Relaxed surfaces of RhFe3Y2Ge4 (Ibam)

Miller indices refer to the conventional cell with roughly a = 5.7 Å, b = 11.3 Å, c = 10.6 Å. A slab's termination, or an adsorbate's site, needn't be the most stable one. Unless it was free, the lattice is the bulk crystal's, which may come from another functional.

A (112) slab (24 Fe, 32 Ge, 8 Rh and 16 Y atoms), relaxed in r2SCAN:
80
Lattice="8.2416 0 0 -2.4355 11.2322 0 0 0 29.8633" pbc="T T F"
Ge 6.325 1.516 7.861
Ge -1.408 9.825 8.002
Fe 0.419 0.916 8.077
Y 3.807 0.001 8.248
Fe 4.557 10.55 8.749
Ge 2.146 2.456 8.835
Ge -0.892 5.36 8.881
Y 4.905 3.798 9.036
Fe 1.426 4.754 9.01
Rh -0.357 2.932 9.389
Ge 3.127 6.306 9.654
Rh 2.641 8.703 9.672
Y 5.767 7.675 9.846
Ge 0.204 8.994 9.782
Fe 6.077 1.014 10.331
Fe 0.707 6.641 10.337
Ge 3.74 1.662 10.736
Y 1.04 0.168 10.853
Ge 4.121 10.002 11.036
Fe 7.1 4.891 11.296
Fe 1.666 10.484 11.264
Ge 4.671 5.417 11.548
Y 1.936 3.942 11.727
Ge 7.417 2.514 11.758
Fe 5.084 3.124 12.228
Fe -0.192 8.704 12.202
Y 2.977 7.702 12.649
Ge 0.264 6.342 12.71
Ge 5.696 9.104 12.659
Rh 6.105 6.743 13.037
Rh 3.234 1.147 13.075
Ge 0.854 1.649 13.525
Y 6.375 0.278 13.598
Ge 1.226 10.04 13.639
Fe 4.191 4.887 13.896
Fe -1.114 10.497 13.987
Ge 4.579 2.598 14.544
Y -0.865 4.058 14.453
Ge 1.903 5.509 14.468
Fe 2.234 3.137 14.859
Fe 5.174 8.721 15.006
Ge 2.829 9.259 15.321
Ge 5.505 6.348 15.397
Y 0.031 7.799 15.412
Fe 0.28 1.36 15.878
Fe 3.217 6.971 15.969
Ge 6.182 1.817 16.227
Y 3.468 0.347 16.268
Ge -1.688 10.208 16.34
Rh 1.303 5.114 16.827
Rh 4.174 10.71 16.79
Ge 1.712 2.753 17.207
Y 4.43 4.155 17.216
Ge -1.097 5.515 17.155
Fe 2.323 8.734 17.637
Fe -0.642 3.153 17.663
Y 5.471 7.915 18.138
Ge -0.009 9.343 18.107
Ge 2.736 6.44 18.317
Fe 5.741 1.374 18.601
Fe 0.307 6.966 18.569
Ge 3.286 1.856 18.83
Y 0.562 0.457 19.013
Ge 3.668 10.195 19.129
Fe 6.701 5.216 19.528
Fe 1.331 10.843 19.534
Y 1.64 4.182 20.02
Ge 7.204 2.863 20.084
Rh 4.767 3.154 20.193
Ge 4.281 5.551 20.211
Rh -0.476 8.925 20.476
Y 2.503 8.059 20.83
Fe 5.981 7.103 20.855
Ge 0.058 6.497 20.984
Ge 5.261 9.401 21.031
Fe 2.851 1.307 21.116
Y 6.036 0.624 21.617
Fe -1.253 10.941 21.788
Ge 0.575 2.032 21.863
Ge 1.082 10.341 22.005

A (112) slab (24 Fe, 32 Ge, 8 Rh and 16 Y atoms, net moment 0.6 μB), relaxed in r2SCAN:
80
Lattice="8.2416 0 0 -2.4355 11.2322 0 0 0 29.9296" pbc="T T F"
Ge 0.975 10.017 8.023
Rh 2.977 1.131 8.123
Ge 0.6 1.639 8.067
Y 6.264 0.24 8.239
Fe -1.362 10.518 8.704
Ge 4.722 2.66 8.778
Ge 1.633 5.602 8.883
Fe 3.892 4.876 8.957
Y -0.837 4.005 9.091
Fe 2.184 3.169 9.491
Fe 5.102 8.796 9.645
Ge 2.687 9.184 9.626
Ge 5.57 6.405 9.763
Y -0.009 7.814 9.928
Fe 3.171 6.956 10.385
Fe 0.265 1.315 10.508
Y 3.472 0.346 10.806
Ge 6.114 1.822 10.778
Ge -1.687 10.189 11.021
Rh 4.108 10.639 11.191
Rh 1.298 5.032 11.323
Y 4.435 4.135 11.747
Ge -1.112 5.498 11.688
Ge 1.72 2.691 11.856
Fe 2.351 8.767 12.047
Fe -0.641 3.128 12.197
Y 5.413 7.867 12.636
Ge 0.03 9.306 12.633
Ge 2.644 6.476 12.748
Fe 5.763 1.389 13.129
Fe 0.244 6.909 13.122
Ge 3.384 1.885 13.503
Y 0.564 0.412 13.641
Ge 3.582 10.236 13.607
Fe 6.629 5.222 14.079
Fe 1.257 10.813 14.131
Ge 4.252 5.657 14.414
Y 1.575 4.191 14.521
Ge 7.086 2.838 14.569
Rh -0.615 8.839 14.941
Rh 4.702 3.331 14.989
Y 2.513 7.979 15.409
Ge 5.243 9.332 15.36
Ge -0.165 6.513 15.516
Fe 2.83 1.357 15.799
Fe 5.699 6.947 15.85
Y 5.958 0.525 16.289
Ge 0.505 1.934 16.322
Ge 0.703 10.285 16.427
Fe 3.843 5.26 16.808
Fe -1.676 10.781 16.8
Ge 1.443 5.693 17.182
Ge 4.057 2.864 17.296
Y 6.916 4.303 17.294
Fe 4.728 9.042 17.733
Fe 1.736 3.402 17.883
Ge 2.367 9.479 18.074
Ge 5.199 6.672 18.242
Y -0.348 8.035 18.183
Rh 2.789 7.137 18.607
Rh -0.021 1.531 18.739
Ge 5.774 1.981 18.908
Y 3.051 0.591 19.123
Ge -2.027 10.348 19.152
Fe 3.823 10.855 19.422
Fe 0.916 5.214 19.545
Y 4.096 4.356 20.002
Ge 6.759 5.765 20.166
Ge 1.4 2.986 20.304
Fe 7.226 3.374 20.284
Fe 1.903 9 20.439
Y 4.924 8.165 20.839
Ge 2.454 6.568 21.047
Fe 0.195 7.293 20.973
Fe 5.449 1.652 21.225
Ge -0.634 9.509 21.152
Y 0.258 0.697 21.69
Rh 1.11 11.039 21.806
Ge 3.112 2.153 21.906
Ge 3.487 10.531 21.863

A (011) slab (24 Fe, 32 Ge, 8 Rh and 16 Y atoms), relaxed in r2SCAN with the first 30 atoms held:
80
Lattice="8.2416 0 0 4.4045 10.6157 0 0 0 29.8565" pbc="T T F"
Ge 4.154 0.021 12.49
Fe 5.544 2.026 12.456
Rh 4.61 4.689 12.484
Ge 2.235 5.329 12.49
Fe 3.626 7.334 12.456
Rh 10.933 9.997 12.484
Ge 7.906 1.406 12.583
Ge 5.988 6.713 12.583
Y 7.76 4.349 13.457
Y 5.842 9.657 13.457
Fe 3.605 1.42 14.414
Ge 1.247 1.978 14.373
Fe 2.718 3.888 14.429
Fe 9.928 6.728 14.414
Ge 7.57 7.285 14.373
Fe 9.041 9.196 14.429
Ge 5.076 3.33 14.47
Ge 11.399 8.638 14.47
Y 6.804 0.959 15.386
Y 4.886 6.267 15.386
Ge 6.658 3.902 16.26
Ge 4.74 9.21 16.26
Rh 1.713 0.619 16.359
Fe 9.02 3.282 16.387
Ge 10.411 5.287 16.353
Rh 8.036 5.927 16.359
Fe 7.102 8.59 16.387
Ge 8.492 10.595 16.353
Y 3.881 2.912 17.346
Y 10.204 8.22 17.346
Y 6.406 3.767 7.902
Y 4.488 9.075 7.902
Ge 7.907 1.336 8.253
Ge 5.988 6.644 8.253
Ge 3.578 2.814 8.443
Ge 9.901 8.121 8.443
Fe 2.037 0.85 8.8
Rh 9.395 3.323 8.829
Fe 8.36 6.158 8.8
Rh 7.476 8.631 8.829
Y 5.228 0.39 9.557
Y 3.309 5.698 9.557
Fe 0.165 0.223 10.489
Fe 7.487 2.58 10.519
Ge 5.148 3.382 10.46
Fe 6.488 5.531 10.489
Fe 5.569 7.888 10.519
Ge 11.471 8.69 10.46
Ge 8.797 4.711 10.689
Ge 6.879 10.019 10.689
Y 2.424 2.403 11.488
Y 8.747 7.711 11.488
Ge 5.741 0.584 18.211
Ge 3.822 5.892 18.211
Fe 7.02 2.696 18.327
Fe 6.122 5.065 18.341
Fe 5.102 8.004 18.327
Fe 12.445 10.372 18.341
Ge 1.076 1.869 18.372
Ge 7.399 7.177 18.372
Y 9.268 4.842 19.195
Y 7.35 10.15 19.195
Ge 2.782 2.459 20.148
Ge 9.105 7.767 20.148
Rh 5.183 1.884 20.198
Fe 4.199 4.491 20.185
Rh 3.264 7.192 20.198
Fe 10.522 9.799 20.185
Ge 6.557 3.889 20.471
Ge 4.639 9.197 20.471
Y 8.305 1.519 21.254
Y 6.387 6.826 21.254
Fe 3.369 0.88 21.856
Fe 2.26 4.024 21.871
Fe 9.692 6.187 21.856
Fe 8.583 9.332 21.871
Ge 5.735 0.545 22.229
Ge 3.816 5.853 22.229
Ge 8.125 4.422 22.335
Ge 6.207 9.73 22.335
